Relaxed crystal structures

LaYO3 (P3m1), relaxed in r2SCAN:
{"group": "P3m1", "cell": {"a": 3.803, "c": 5.995}, "sites": [["La", "1b", "1/3", "2/3", 0.25], ["Y", "1c", "2/3", "1/3", 0.7565], ["O", "1b", "1/3", "2/3", 0.6825], ["O", "1c", "2/3", "1/3", 0.3853], ["O", "1a", 0, 0, 1.0151]]}
